Relaxed structures: I4/mmm SrGa4(101) on Cmcm BaPdS2(010)

3 cells of SrGa4(101) on 2 of BaPdS2(010), with [13-1] along [101]; the film is strained by +2.6% and −2.7% in the plane and −0.2% along its normal. The learned potential PET-MAD placed the film on the substrate, for up to three pairs of terminations. DFT then relaxed up to 6 Å on each side of the interface, with the rest of the substrate held and the rest of the film rigid, and the same atoms of each slab alone.

The interface (20 Ba, 36 Ga, 20 Pd, 40 S and 9 Sr atoms), relaxed in r2SCAN+rVV10:
125
Lattice="5.6048 6.7771 0 -5.6048 6.7771 0 0 0 51.2" pbc="T T F"
Ba 1.395 3.394 6.763
Ba 1.395 10.171 6.763
S -1.403 5.174 7.099
S 4.202 5.174 7.099
S -1.403 8.393 7.096
S 4.201 8.393 7.096
Pd -0.004 0.007 8.147
Pd -0.004 6.784 8.147
Pd -2.799 6.783 8.15
Pd 2.806 6.783 8.15
S -4.205 5.168 9.218
S 1.4 5.168 9.218
S -4.203 8.397 9.217
S 1.401 8.397 9.217
Ba -1.399 3.389 9.794
Ba -1.399 10.166 9.794
Ba -4.204 6.777 11.921
Ba 1.401 6.777 11.921
S -1.401 1.78 12.498
S -1.401 4.997 12.498
S -1.401 8.557 12.498
S -1.401 11.774 12.498
Pd -2.802 3.389 13.526
Pd 0 3.389 13.526
Pd 2.802 3.389 13.526
Pd 0 10.166 13.526
S 1.401 1.78 14.554
S 1.401 4.997 14.554
S 1.401 8.557 14.554
S 1.401 11.774 14.554
Ba -1.401 6.777 15.13
Ba 4.204 6.777 15.13
Ba 1.401 3.389 17.254
Ba 1.401 10.166 17.254
S -1.401 5.168 17.831
S 4.204 5.168 17.831
S -1.401 8.386 17.831
S 4.204 8.386 17.831
Pd 0 0 18.859
Pd -2.802 6.777 18.859
Pd 0 6.777 18.859
Pd 2.802 6.777 18.859
S -4.204 5.168 19.887
S 1.401 5.168 19.887
S -4.204 8.386 19.887
S 1.401 8.386 19.887
Ba -1.401 3.389 20.464
Ba -1.401 10.166 20.464
Ba -4.204 6.777 22.588
Ba 1.401 6.777 22.588
S -1.401 1.78 23.164
S -1.401 4.997 23.164
S -1.401 8.557 23.164
S -1.401 11.774 23.164
Pd -2.802 3.389 24.192
Pd 0 3.389 24.192
Pd 2.802 3.389 24.192
Pd 0 10.166 24.192
S 1.401 1.78 25.221
S 1.401 4.997 25.221
S 1.401 8.557 25.221
S 1.401 11.774 25.221
Ba -1.401 6.777 25.797
Ba 4.204 6.777 25.797
Ba 1.396 3.388 27.847
Ba 1.424 10.166 27.959
S -1.434 5.169 28.502
S 4.241 5.19 28.48
S -1.365 8.368 28.479
S 4.172 8.389 28.501
Pd 0.004 0.022 29.615
Pd -2.797 6.795 29.625
Pd 0.004 6.758 29.614
Pd 2.808 6.763 29.623
S 1.411 1.741 30.525
S 1.411 5.04 30.523
Ba -1.296 3.389 30.942
S -4.203 5.251 30.923
S 1.401 8.307 30.921
Ba -1.438 10.167 30.867
Sr 1.493 6.03 33.143
Sr -4.111 7.529 33.145
Sr 1.456 10.168 33.351
Ga -1.731 5.622 34.218
Ga 3.874 7.938 34.218
Ga -1.797 10.169 34.275
Ga -0.638 3.392 34.7
Ga -0.669 7.915 34.774
Ga -0.669 12.423 34.775
Ga 1.667 3.388 35.604
Ga -3.886 5.63 35.712
Ga 1.718 7.923 35.712
Ga 2.908 5.616 36.341
Ga -2.697 7.939 36.342
Ga -2.641 3.388 36.358
Sr -0.217 1.129 37.334
Sr -0.217 5.651 37.333
Sr -0.208 10.168 37.356
Ga 2.156 3.397 38.249
Ga -3.436 5.659 38.286
Ga 2.169 7.913 38.285
Ga -2.175 3.4 38.885
Ga 3.429 5.659 38.885
Ga -2.175 7.918 38.885
Ga 0.124 3.379 39.802
Ga 0.124 7.897 39.802
Ga 0.124 12.415 39.802
Ga 1.347 5.643 40.469
Ga -4.258 7.902 40.469
Ga 1.347 10.161 40.469
Sr -1.882 5.652 41.37
Sr 3.723 7.911 41.37
Sr -1.882 10.17 41.37
Ga 0.584 3.4 42.374
Ga 0.584 7.918 42.374
Ga 0.584 12.437 42.374
Ga 1.806 5.663 43.173
Ga -3.798 7.922 43.173
Ga 1.807 10.181 43.173
Ga -1.444 3.39 43.983
Ga 4.161 5.649 43.983
Ga -1.444 7.908 43.983
Ga -0.393 1.129 44.416
Ga -0.393 5.647 44.416
Ga -0.393 10.165 44.416

The strained slab of I4/mmm SrGa4(101) alone (36 Ga and 9 Sr atoms), relaxed in r2SCAN+rVV10:
45
Lattice="5.6048 6.7771 0 -5.6048 6.7771 0 0 0 24" pbc="T T F"
Sr 1.552 5.648 6.511
Sr -4.053 7.907 6.511
Sr 1.553 10.166 6.511
Ga -1.763 5.65 7.072
Ga 3.842 7.908 7.072
Ga -1.763 10.168 7.072
Ga -0.653 3.39 7.751
Ga -0.654 7.909 7.751
Ga -0.654 12.427 7.751
Ga 1.715 3.386 8.78
Ga -3.89 5.645 8.78
Ga 1.715 7.904 8.779
Ga -2.661 3.386 9.412
Ga 2.944 5.645 9.412
Ga -2.661 7.904 9.412
Sr -0.273 1.129 10.364
Sr -0.273 5.647 10.364
Sr -0.273 10.166 10.364
Ga 2.101 3.395 11.357
Ga -3.504 5.654 11.357
Ga 2.101 7.913 11.356
Ga -2.246 3.397 11.953
Ga 3.359 5.657 11.953
Ga -2.246 7.916 11.953
Ga 0.054 3.376 12.869
Ga 0.054 7.894 12.869
Ga 0.054 12.412 12.869
Ga 1.276 5.641 13.537
Ga -4.328 7.9 13.537
Ga 1.276 10.159 13.537
Sr -1.952 5.649 14.437
Sr 3.653 7.908 14.437
Sr -1.952 10.167 14.437
Ga 0.513 3.398 15.441
Ga 0.513 7.916 15.441
Ga 0.513 12.434 15.441
Ga 1.736 5.66 16.241
Ga -3.869 7.919 16.241
Ga 1.736 10.178 16.241
Ga -1.514 3.387 17.051
Ga 4.09 5.646 17.051
Ga -1.514 7.905 17.051
Ga -0.463 1.126 17.484
Ga -0.463 5.644 17.484
Ga -0.463 10.162 17.484

The interface (20 Ba, 36 Ga, 20 Pd, 40 S and 9 Sr atoms), relaxed in r2SCAN+rVV10:
125
Lattice="5.6048 6.7771 0 -5.6048 6.7771 0 0 0 50.4" pbc="T T F"
Ba 1.395 3.394 6.738
Ba 1.395 10.171 6.738
S -1.403 5.174 7.074
S 4.202 5.174 7.074
S -1.403 8.393 7.071
S 4.201 8.393 7.071
Pd -0.004 0.007 8.121
Pd -2.799 6.783 8.125
Pd -0.004 6.784 8.121
Pd 2.806 6.783 8.125
S -4.205 5.168 9.193
S 1.4 5.168 9.193
S -4.203 8.397 9.192
S 1.401 8.397 9.192
Ba -1.399 3.389 9.769
Ba -1.399 10.166 9.769
Ba -4.204 6.777 11.896
Ba 1.401 6.777 11.896
S -1.401 1.78 12.472
S -1.401 4.997 12.472
S -1.401 8.557 12.472
S -1.401 11.774 12.472
Pd -2.802 3.389 13.501
Pd 0 3.389 13.501
Pd 2.802 3.389 13.501
Pd 0 10.166 13.501
S 1.401 1.78 14.529
S 1.401 4.997 14.529
S 1.401 8.557 14.529
S 1.401 11.774 14.529
Ba -1.401 6.777 15.105
Ba 4.204 6.777 15.105
Ba 1.401 3.389 17.229
Ba 1.401 10.166 17.229
S -1.401 5.168 17.806
S 4.204 5.168 17.806
S -1.401 8.386 17.806
S 4.204 8.386 17.806
Pd 0 0 18.834
Pd -2.802 6.777 18.834
Pd 0 6.777 18.834
Pd 2.802 6.777 18.834
S -4.204 5.168 19.862
S 1.401 5.168 19.862
S -4.204 8.386 19.862
S 1.401 8.386 19.862
Ba -1.401 3.389 20.439
Ba -1.401 10.166 20.439
Ba -4.204 6.777 22.562
Ba 1.401 6.777 22.562
S -1.401 1.78 23.139
S -1.401 4.997 23.139
S -1.401 8.557 23.139
S -1.401 11.774 23.139
Pd -2.802 3.389 24.167
Pd 0 3.389 24.167
Pd 2.802 3.389 24.167
Pd 0 10.166 24.167
S 1.401 1.78 25.195
S 1.401 4.997 25.195
S 1.401 8.557 25.195
S 1.401 11.774 25.195
Ba -1.401 6.777 25.772
Ba 4.204 6.777 25.772
Ba 1.369 10.175 27.814
Ba 1.429 3.397 27.885
S -1.377 5.142 28.428
S 4.227 8.44 28.392
S 4.191 5.161 28.467
S -1.395 8.414 28.471
Pd -0.003 0.043 29.491
Pd -2.805 6.79 29.486
Pd 0.001 6.762 29.524
Pd 2.8 6.804 29.492
S -4.268 5.194 30.514
S 1.329 8.415 30.507
S 1.492 5.224 30.834
S -4.107 8.386 30.762
Ba -1.536 3.368 30.863
Ba -1.371 10.207 31.064
Ga -4.369 5.573 32.783
Ga 1.23 8.15 32.789
Ga 1.031 3.506 32.995
Ga 2.238 5.84 33.107
Ga -3.398 7.922 33.08
Ga 2.218 10.251 33.642
Ga 4.577 5.735 33.991
Ga -1.043 7.925 33.975
Ga -1.086 3.45 34.37
Ga 0.164 1.21 34.746
Ga 0.165 5.699 34.747
Ga 0.058 10.222 34.858
Sr 2.581 3.469 35.784
Sr -2.988 5.786 35.802
Sr 2.62 7.935 35.81
Ga -0.619 8.035 36.67
Ga -0.616 12.477 36.672
Ga -0.562 3.483 36.856
Ga 0.64 1.19 37.324
Ga 0.641 5.774 37.32
Ga 0.625 10.26 37.396
Ga -2.666 3.459 38.297
Ga 2.939 5.718 38.297
Ga -2.666 7.977 38.297
Ga -1.433 5.724 38.857
Ga 4.171 7.983 38.857
Ga -1.433 10.242 38.857
Sr 0.965 3.479 39.881
Sr -4.64 5.738 39.881
Sr 0.965 7.997 39.881
Ga -2.293 3.482 40.85
Ga 3.312 5.741 40.85
Ga -2.293 8 40.85
Ga -1.047 5.744 41.454
Ga 4.558 8.003 41.454
Ga -1.047 10.262 41.454
Ga 1.319 5.738 42.49
Ga -4.285 7.997 42.49
Ga 1.319 10.256 42.49
Ga 2.445 3.479 43.182
Ga -3.16 5.738 43.182
Ga 2.445 7.997 43.182
Sr -0.86 3.482 43.726
Sr 4.744 5.741 43.726
Sr -0.86 8 43.726

The strained slab of I4/mmm SrGa4(101) alone (36 Ga and 9 Sr atoms), relaxed in r2SCAN+rVV10:
45
Lattice="5.6048 6.7771 0 -5.6048 6.7771 0 0 0 24" pbc="T T F"
Ga 1.114 3.559 6.503
Ga -4.491 5.818 6.504
Ga 1.114 8.077 6.503
Ga 2.159 5.807 6.923
Ga -3.445 8.066 6.923
Ga 2.16 10.325 6.924
Ga -1.102 3.426 7.786
Ga 4.502 5.685 7.785
Ga -1.103 7.944 7.785
Ga 0.124 1.179 8.542
Ga 0.123 5.698 8.543
Ga 0.123 10.215 8.543
Sr 2.598 3.485 9.565
Sr -3.006 5.744 9.565
Sr 2.599 8.002 9.565
Ga -0.598 3.504 10.427
Ga -0.598 8.023 10.427
Ga -0.598 12.54 10.427
Ga 0.614 1.254 11.114
Ga 0.614 5.773 11.114
Ga 0.614 10.29 11.114
Ga -2.676 3.479 12.043
Ga 2.929 5.738 12.043
Ga -2.676 7.997 12.043
Ga -1.443 5.744 12.603
Ga 4.162 8.003 12.603
Ga -1.443 10.262 12.603
Sr 0.955 3.498 13.627
Sr -4.65 5.758 13.627
Sr 0.955 8.017 13.627
Ga -2.303 3.502 14.596
Ga 3.302 5.761 14.596
Ga -2.303 8.02 14.596
Ga -1.057 5.764 15.2
Ga 4.548 8.023 15.2
Ga -1.057 10.282 15.2
Ga 1.309 5.758 16.236
Ga -4.295 8.017 16.236
Ga 1.309 10.276 16.236
Ga 2.435 3.499 16.928
Ga -3.17 5.758 16.928
Ga 2.435 8.017 16.928
Sr -0.87 3.502 17.472
Sr 4.734 5.761 17.472
Sr -0.87 8.02 17.472

The interface (20 Ba, 36 Ga, 20 Pd, 40 S and 9 Sr atoms), relaxed in r2SCAN+rVV10:
125
Lattice="5.6048 6.7771 0 -5.6048 6.7771 0 0 0 51.2" pbc="T T F"
Ba 1.395 3.394 6.708
Ba 1.395 10.171 6.708
S -1.403 5.174 7.045
S 4.202 5.174 7.045
S -1.403 8.393 7.042
S 4.201 8.393 7.042
Pd -0.004 0.007 8.092
Pd -2.799 6.783 8.096
Pd -0.004 6.784 8.092
Pd 2.806 6.783 8.096
S -4.205 5.168 9.163
S 1.4 5.168 9.163
S -4.203 8.397 9.163
S 1.401 8.397 9.163
Ba -1.399 3.389 9.74
Ba -1.399 10.166 9.74
Ba -4.204 6.777 11.867
Ba 1.401 6.777 11.867
S -1.401 1.78 12.443
S -1.401 4.997 12.443
S -1.401 8.557 12.443
S -1.401 11.774 12.443
Pd -2.802 3.389 13.471
Pd 0 3.389 13.471
Pd 2.802 3.389 13.471
Pd 0 10.166 13.471
S 1.401 1.78 14.499
S 1.401 4.997 14.499
S 1.401 8.557 14.499
S 1.401 11.774 14.499
Ba -1.401 6.777 15.076
Ba 4.204 6.777 15.076
Ba 1.401 3.389 17.2
Ba 1.401 10.166 17.2
S -1.401 5.168 17.776
S 4.204 5.168 17.776
S -1.401 8.386 17.776
S 4.204 8.386 17.776
Pd 0 0 18.805
Pd -2.802 6.777 18.805
Pd 0 6.777 18.805
Pd 2.802 6.777 18.805
S -4.204 5.168 19.833
S 1.401 5.168 19.833
S -4.204 8.386 19.833
S 1.401 8.386 19.833
Ba -1.401 3.389 20.409
Ba -1.401 10.166 20.409
Ba -4.204 6.777 22.533
Ba 1.401 6.777 22.533
S -1.401 1.78 23.11
S -1.401 4.997 23.11
S -1.401 8.557 23.11
S -1.401 11.774 23.11
Pd -2.802 3.389 24.138
Pd 0 3.389 24.138
Pd 2.802 3.389 24.138
Pd 0 10.166 24.138
S 1.401 1.78 25.166
S 1.401 4.997 25.166
S 1.401 8.557 25.166
S 1.401 11.774 25.166
Ba -1.401 6.777 25.743
Ba 4.204 6.777 25.743
Ba 1.393 3.385 27.829
Ba 1.415 10.168 27.831
S -1.406 5.132 28.42
S 4.203 5.152 28.407
S -1.403 8.403 28.409
S 4.205 8.427 28.414
Pd -0.005 0.008 29.476
Pd -2.816 6.774 29.469
Pd -0.006 6.771 29.474
Pd 2.792 6.784 29.454
S 1.439 5.166 30.543
S -4.254 5.164 30.599
S -4.163 8.391 30.569
S 1.345 8.398 30.594
Ba -1.405 3.384 30.93
Ba -1.399 10.166 30.897
Ga 1.809 5.522 32.885
Ga -3.805 8.004 32.922
Ga 1.344 7.96 32.944
Ga -4.363 5.566 32.959
Ga 0.827 3.392 33.661
Ga 2.1 10.167 33.856
Sr -1.287 5.811 34.841
Sr 4.33 7.913 34.891
Sr -1.408 10.293 34.964
Ga -4.623 5.769 35.908
Ga 0.976 8.058 35.855
Ga 0.994 3.538 36.147
Ga 2.17 5.83 36.43
Ga -3.433 8.009 36.398
Ga 2.226 10.305 36.409
Ga -1.128 7.969 37.442
Ga -1.151 3.455 37.529
Ga 4.473 5.741 37.472
Ga 0.153 1.21 37.99
Ga 0.138 5.734 37.988
Ga 0.139 10.247 37.973
Sr 2.514 3.493 39.034
Sr -3.091 5.752 39.034
Sr 2.514 8.011 39.034
Ga -0.724 3.504 40.078
Ga -0.724 8.022 40.078
Ga -0.724 12.54 40.078
Ga 0.561 1.25 40.575
Ga 0.561 5.768 40.575
Ga 0.561 10.286 40.575
Ga -2.811 3.475 41.666
Ga 2.794 5.734 41.666
Ga -2.811 7.993 41.666
Ga -1.55 5.739 41.986
Ga 4.055 7.997 41.986
Ga -1.549 10.257 41.986
Sr 0.772 3.498 43.233
Sr 0.772 8.017 43.233
Sr 0.772 12.535 43.233
Ga -2.565 3.513 44.368
Ga 3.04 5.772 44.368
Ga -2.565 8.031 44.368
Ga -1.494 5.771 44.544
Ga 4.111 8.03 44.544
Ga -1.494 10.289 44.544

The strained slab of I4/mmm SrGa4(101) alone (36 Ga and 9 Sr atoms), relaxed in r2SCAN+rVV10:
45
Lattice="5.6048 6.7771 0 -5.6048 6.7771 0 0 0 24" pbc="T T F"
Ga 0.903 3.384 6.481
Ga 0.902 7.902 6.482
Ga 0.9 12.42 6.482
Ga 1.959 5.642 6.659
Ga -3.646 7.9 6.658
Ga 1.959 10.161 6.658
Sr -1.38 5.736 7.832
Sr 4.226 7.995 7.832
Sr -1.381 10.254 7.832
Ga 0.922 3.57 9.071
Ga -4.684 5.828 9.072
Ga 0.921 8.088 9.072
Ga 2.191 5.832 9.311
Ga -3.415 8.09 9.31
Ga 2.191 10.349 9.31
Ga -1.197 3.461 10.452
Ga 4.407 5.72 10.452
Ga -1.198 7.98 10.452
Ga 0.107 1.215 10.92
Ga 0.107 5.734 10.92
Ga 0.107 10.252 10.919
Sr 2.487 3.512 11.985
Sr -3.117 5.771 11.985
Sr 2.487 8.03 11.985
Ga -0.751 3.523 13.028
Ga -0.751 8.041 13.028
Ga -0.751 12.559 13.028
Ga 0.534 1.269 13.526
Ga 0.534 5.787 13.526
Ga 0.534 10.305 13.526
Ga -2.837 3.494 14.617
Ga 2.767 5.753 14.617
Ga -2.837 8.012 14.617
Ga -1.576 5.758 14.937
Ga 4.029 8.017 14.937
Ga -1.576 10.276 14.937
Sr 0.745 3.518 16.184
Sr 0.745 8.036 16.184
Sr 0.745 12.554 16.184
Ga -2.592 3.532 17.319
Ga 3.013 5.791 17.319
Ga -2.592 8.05 17.319
Ga -1.52 5.79 17.495
Ga 4.085 8.049 17.495
Ga -1.52 10.308 17.495
